Relaxed structures: C2/c Ta6S(10-1) on P4/nmm Ba2OTe(001)

1 cell of Ta6S(10-1) on 3 of Ba2OTe(001), with [010] along [100]; the film is strained by +1.5% and −4.1% in the plane and +1.6% along its normal. The learned potential PET-MAD placed the film on the substrate, for up to three pairs of terminations. DFT then relaxed up to 6 Å on each side of the interface, with the rest of the substrate held and the rest of the film rigid, and the same atoms of each slab alone.

The interface (24 Ba, 12 O, 8 S, 48 Ta and 12 Te atoms), relaxed in r2SCAN+rVV10:
104
Lattice="5.0417 0 0 0 15.1252 0 0 0 44.8" pbc="T T F"
Ba 0.003 2.524 7.248
Ba 0.003 7.565 7.248
Ba 0.003 12.607 7.248
Te 2.523 0.003 7.569
Te 2.523 5.045 7.569
Te 2.523 10.087 7.569
O 0.005 2.526 9.628
O 0.005 7.567 9.628
O 0.005 12.609 9.628
Ba 5.036 0 10.534
Ba 2.514 2.521 10.529
Ba 5.036 5.042 10.534
Ba 2.514 7.563 10.529
Ba 5.036 10.083 10.534
Ba 2.514 12.605 10.529
O 2.521 0 11.41
O 2.521 5.042 11.41
O 2.521 10.084 11.41
Te 0 2.521 13.495
Te 0 7.563 13.495
Te 0 12.604 13.495
Ba 2.521 0 13.849
Ba 2.521 5.042 13.849
Ba 2.521 10.084 13.849
Ba 0 2.521 17.163
Ba 0 7.563 17.163
Ba 0 12.604 17.163
Te 2.521 0 17.517
Te 2.521 5.042 17.517
Te 2.521 10.084 17.517
O 0 2.521 19.602
O 0 7.563 19.602
O 0 12.604 19.602
Ba 5.037 5.061 20.447
Ba 2.519 7.567 20.44
Ba 2.512 2.501 20.499
Ba 0 10.046 20.498
Ba 2.517 12.584 20.524
Ba 5.012 15.122 20.524
O 2.516 4.991 21.289
O 2.517 10.121 21.359
O 2.478 15.092 21.466
Te 0.024 7.532 23.212
Te 4.999 2.625 23.577
Ba 2.518 5.147 23.674
Ba 2.604 9.795 23.795
Te 4.96 12.48 23.804
Ba 2.336 0.067 23.951
Ta 0.087 3.631 26.356
Ta 1.065 11.406 26.437
Ta 3.68 12.758 26.544
Ta 2.552 5.136 26.684
S 2.534 7.615 26.794
S 3.755 0.095 26.859
Ta 2.603 2.259 27.305
Ta 3.563 9.856 27.304
Ta 0.046 6.529 27.534
Ta 1.149 14.12 27.628
Ta 0.15 1.686 28.542
Ta 1.007 9.249 28.518
Ta 3.851 4.271 28.937
Ta 2.35 11.851 28.948
Ta 1.33 4.287 28.987
Ta 4.866 11.861 28.99
Ta 2.618 6.866 29.235
Ta 3.569 14.42 29.255
Ta 2.569 1.943 30.348
Ta 3.612 9.526 30.346
Ta 0.025 6.377 30.655
Ta 1.112 13.939 30.668
S 4.84 0.908 30.814
S 1.341 8.465 30.796
Ta 0.03 3.339 31.254
Ta 1.112 10.894 31.26
Ta 2.677 4.748 31.606
Ta 3.5 12.314 31.608
Ta 2.681 7.306 32.546
Ta 3.505 14.868 32.547
Ta 1.107 1.158 32.879
Ta 0.036 8.719 32.877
S 1.33 3.566 33.331
S 4.85 11.127 33.326
Ta 0.031 5.663 33.465
Ta 1.11 13.225 33.467
Ta 3.611 2.554 33.783
Ta 2.569 10.119 33.784
Ta 2.65 5.176 34.874
Ta 3.537 12.738 34.874
Ta 4.84 0.185 35.137
Ta 1.346 7.746 35.132
Ta 2.325 0.221 35.177
Ta 3.86 7.784 35.178
Ta 0.996 2.82 35.62
Ta 0.147 10.379 35.614
Ta 0.075 5.534 36.589
Ta 1.081 13.088 36.586
Ta 3.569 2.227 36.834
Ta 2.616 9.79 36.831
S 2.446 4.409 37.333
S 3.729 11.973 37.336
Ta 2.58 6.921 37.502
Ta 3.607 14.481 37.503
Ta 1.036 0.718 37.603
Ta 0.112 8.286 37.602

The strained slab of C2/c Ta6S(10-1) alone (8 S and 48 Ta atoms), relaxed in r2SCAN+rVV10:
56
Lattice="5.0417 0 0 0 15.1252 0 0 0 25.6" pbc="T T F"
Ta 0.062 3.659 7.212
Ta 1.059 11.222 7.212
Ta 2.537 5.138 7.335
Ta 3.627 12.701 7.335
S 3.656 0.026 7.523
S 2.508 7.589 7.523
Ta 2.593 2.235 8.031
Ta 3.57 9.797 8.032
Ta 0.041 6.517 8.304
Ta 1.079 14.08 8.304
Ta 0.132 1.666 9.267
Ta 0.989 9.229 9.267
Ta 1.319 4.271 9.717
Ta 3.837 4.266 9.673
Ta 2.326 11.829 9.673
Ta 4.844 11.835 9.718
Ta 2.608 6.842 9.966
Ta 3.554 14.406 9.967
Ta 2.566 1.944 11.082
Ta 3.597 9.507 11.082
Ta 0.019 6.364 11.385
Ta 1.102 13.928 11.385
S 4.821 0.883 11.539
S 1.344 8.445 11.538
Ta 0.021 3.312 11.985
Ta 1.1 10.875 11.984
Ta 2.668 4.727 12.332
Ta 3.491 12.293 12.334
Ta 2.672 7.284 13.273
Ta 3.495 14.847 13.274
Ta 1.098 1.136 13.605
Ta 0.026 8.698 13.603
S 1.321 3.545 14.058
S 4.841 11.105 14.053
Ta 0.022 5.641 14.192
Ta 1.101 13.203 14.194
Ta 3.602 2.533 14.509
Ta 2.56 10.098 14.511
Ta 2.641 5.155 15.6
Ta 3.528 12.717 15.601
Ta 2.316 0.199 15.904
Ta 4.831 0.163 15.864
Ta 1.337 7.725 15.859
Ta 3.851 7.763 15.904
Ta 0.986 2.799 16.346
Ta 0.138 10.357 16.34
Ta 0.065 5.512 17.316
Ta 1.071 13.067 17.312
Ta 3.56 2.206 17.561
Ta 2.607 9.769 17.558
S 2.436 4.387 18.059
S 3.72 11.952 18.063
Ta 2.571 6.9 18.228
Ta 3.598 14.46 18.229
Ta 1.027 0.696 18.33
Ta 0.103 8.264 18.328
